Relaxed structures from a DFT study of the aqueous equilibrium HBr ⇌ Br⁻ + H⁺

They can include metastable forms and fragments. Learned potentials proposed many of the starting structures.

A dissolved species (1 Br and 1 H atoms, singlet), relaxed in B3LYP-D4 in a continuum of water:
2
pbc="F F F"
Br -0.498 0.442 0.268
H 0.498 -0.442 -0.268

A dissolved species with 12 outer waters (1 Br, 25 H and 12 O atoms, singlet), relaxed in B3LYP-D4 in a continuum of water:
38
pbc="F F F"
Br 2.038 2.65 -0.077
H 2.986 3.712 0.104
O -4.41 1.377 -0.681
H -4.557 1.796 -1.543
H -3.523 1.699 -0.386
O -4.363 -1.364 -0.752
H -4.405 -0.375 -0.79
H -4.343 -1.651 -1.678
O 1.697 -0.946 0.935
H 1.059 -0.424 0.39
H 1.272 -1.836 0.979
O -0.195 0.284 -0.656
H -0.821 -0.456 -0.462
H 0.199 0.113 -1.546
O 0.706 0.089 3.3
H 1.138 0.938 3.48
H 1.151 -0.26 2.489
O -1.943 2.119 0.265
H -1.65 3.042 0.232
H -1.237 1.584 -0.18
O 0.193 -3.282 0.893
H -0.642 -2.775 0.745
H 0.069 -3.731 1.743
O -1.893 -1.577 0.446
H -2.783 -1.587 0.016
H -1.976 -0.961 1.216
O 3.291 -1.141 -1.381
H 4.023 -0.486 -1.331
H 2.839 -1.096 -0.509
O 5.413 0.687 -1.321
H 5.626 0.954 -0.413
H 5.193 1.519 -1.769
O -1.936 0.325 2.451
H -1.951 1.075 1.819
H -1.006 0.291 2.78
O 1.22 -0.269 -2.94
H 2.028 -0.56 -2.442
H 1.494 0.523 -3.427

A dissolved species with 12 outer waters (1 Br, 24 H and 12 O atoms, charge -1, singlet), relaxed in B3LYP-D4 in a continuum of water:
37
pbc="F F F"
Br 2.878 -0.065 0.392
O -0.328 -3.129 0.463
H 0.426 -3.12 -0.174
H 0.019 -2.65 1.247
O 0.741 -1.506 2.488
H 1.198 -1.918 3.239
H 1.457 -1.106 1.941
O 0.575 -1.618 -3.507
H -0.337 -1.988 -3.512
H 0.475 -0.765 -3.037
O -0.74 0.835 2.965
H -0.266 -0.022 2.884
H -0.125 1.478 2.545
O 1.799 -2.842 -1.317
H 2.206 -2.076 -0.863
H 1.388 -2.453 -2.127
O 0.327 0.547 -1.708
H -0.1 1.379 -1.399
H 1.083 0.406 -1.099
O 0.98 2.517 1.484
H 0.329 2.661 0.756
H 1.582 1.818 1.15
O -2.568 0.897 0.873
H -1.978 0.823 1.662
H -2.349 0.107 0.325
O 2.348 4.82 2.167
H 1.853 4 1.929
H 1.992 5.079 3.03
O -0.975 2.638 -0.459
H -1.668 2.089 0.001
H -1.423 3.427 -0.799
O -2.057 -2.533 -3.181
H -2.704 -2.085 -3.747
H -2.069 -2.031 -2.328
O -1.721 -1.153 -0.824
H -0.979 -0.587 -1.144
H -1.271 -1.875 -0.314

A dissolved species with 12 outer waters (1 Br, 24 H and 12 O atoms, charge -1, singlet), relaxed in B3LYP-D4 in a continuum of water:
37
pbc="F F F"
Br 0.329 -2.498 -0.752
O -1.322 0.207 0.396
H -2.246 0.012 0.114
H -0.821 -0.588 0.111
O 2.157 0.205 -1.709
H 1.73 -0.629 -1.426
H 2.728 0.477 -0.946
O 0.076 1.935 -1.233
H -0.498 1.375 -0.656
H 0.832 1.333 -1.457
O -2.095 -1.191 -2.859
H -1.79 -0.291 -3.133
H -1.343 -1.573 -2.366
O -1.293 1.363 -3.563
H -2.062 1.946 -3.649
H -0.827 1.672 -2.748
O 3.597 1.196 0.402
H 3.659 0.536 1.133
H 2.907 1.839 0.683
O 1.258 -1.777 2.459
H 1.011 -2.025 1.545
H 0.649 -1.033 2.685
O -3.668 -0.754 -0.688
H -4.525 -0.346 -0.881
H -3.215 -0.891 -1.562
O -0.493 0.311 2.999
H -0.871 0.357 2.087
H -0.029 1.153 3.123
O -2.805 -3.122 0.601
H -1.888 -3.06 0.274
H -3.238 -2.334 0.208
O 1.512 3.007 0.913
H 1.018 2.75 1.707
H 0.947 2.711 0.16
O 3.779 -0.747 2.358
H 3.975 -0.4 3.242
H 2.865 -1.129 2.429

A dissolved species with 12 outer waters (1 Br, 24 H and 12 O atoms, charge -1, singlet), relaxed in B3LYP-D4 in a continuum of water:
37
pbc="F F F"
Br -1.93 0.113 -2.619
O -1.182 3.078 -1.12
H -1.311 2.837 -0.173
H -1.438 2.268 -1.607
O -1.243 -3.336 0.301
H -1.055 -3.282 -0.669
H -1.499 -2.42 0.535
O 1.433 1.934 1.735
H 1.47 0.965 1.541
H 1.996 2.079 2.511
O 1.362 -3.294 1.155
H 1.411 -3.562 2.085
H 0.408 -3.401 0.903
O -1.336 2.207 1.533
H -0.368 2.195 1.716
H -1.54 1.268 1.308
O -1.556 -0.463 0.691
H -1.736 -0.306 -0.261
H -0.567 -0.505 0.741
O 2.088 -2.421 -2.33
H 1.986 -1.45 -2.215
H 2.506 -2.528 -3.197
O 1.589 2.784 -0.957
H 1.666 2.591 0.002
H 0.628 2.978 -1.075
O 1.358 0.212 -1.899
H 0.412 0.205 -2.163
H 1.536 1.149 -1.626
O 1.192 -0.58 0.758
H 1.376 -1.536 0.925
H 1.329 -0.422 -0.206
O -0.636 -3.025 -2.376
H -1.032 -2.143 -2.532
H 0.337 -2.86 -2.391
O -2.834 3.17 3.638
H -2.28 2.8 2.908
H -2.539 2.699 4.431
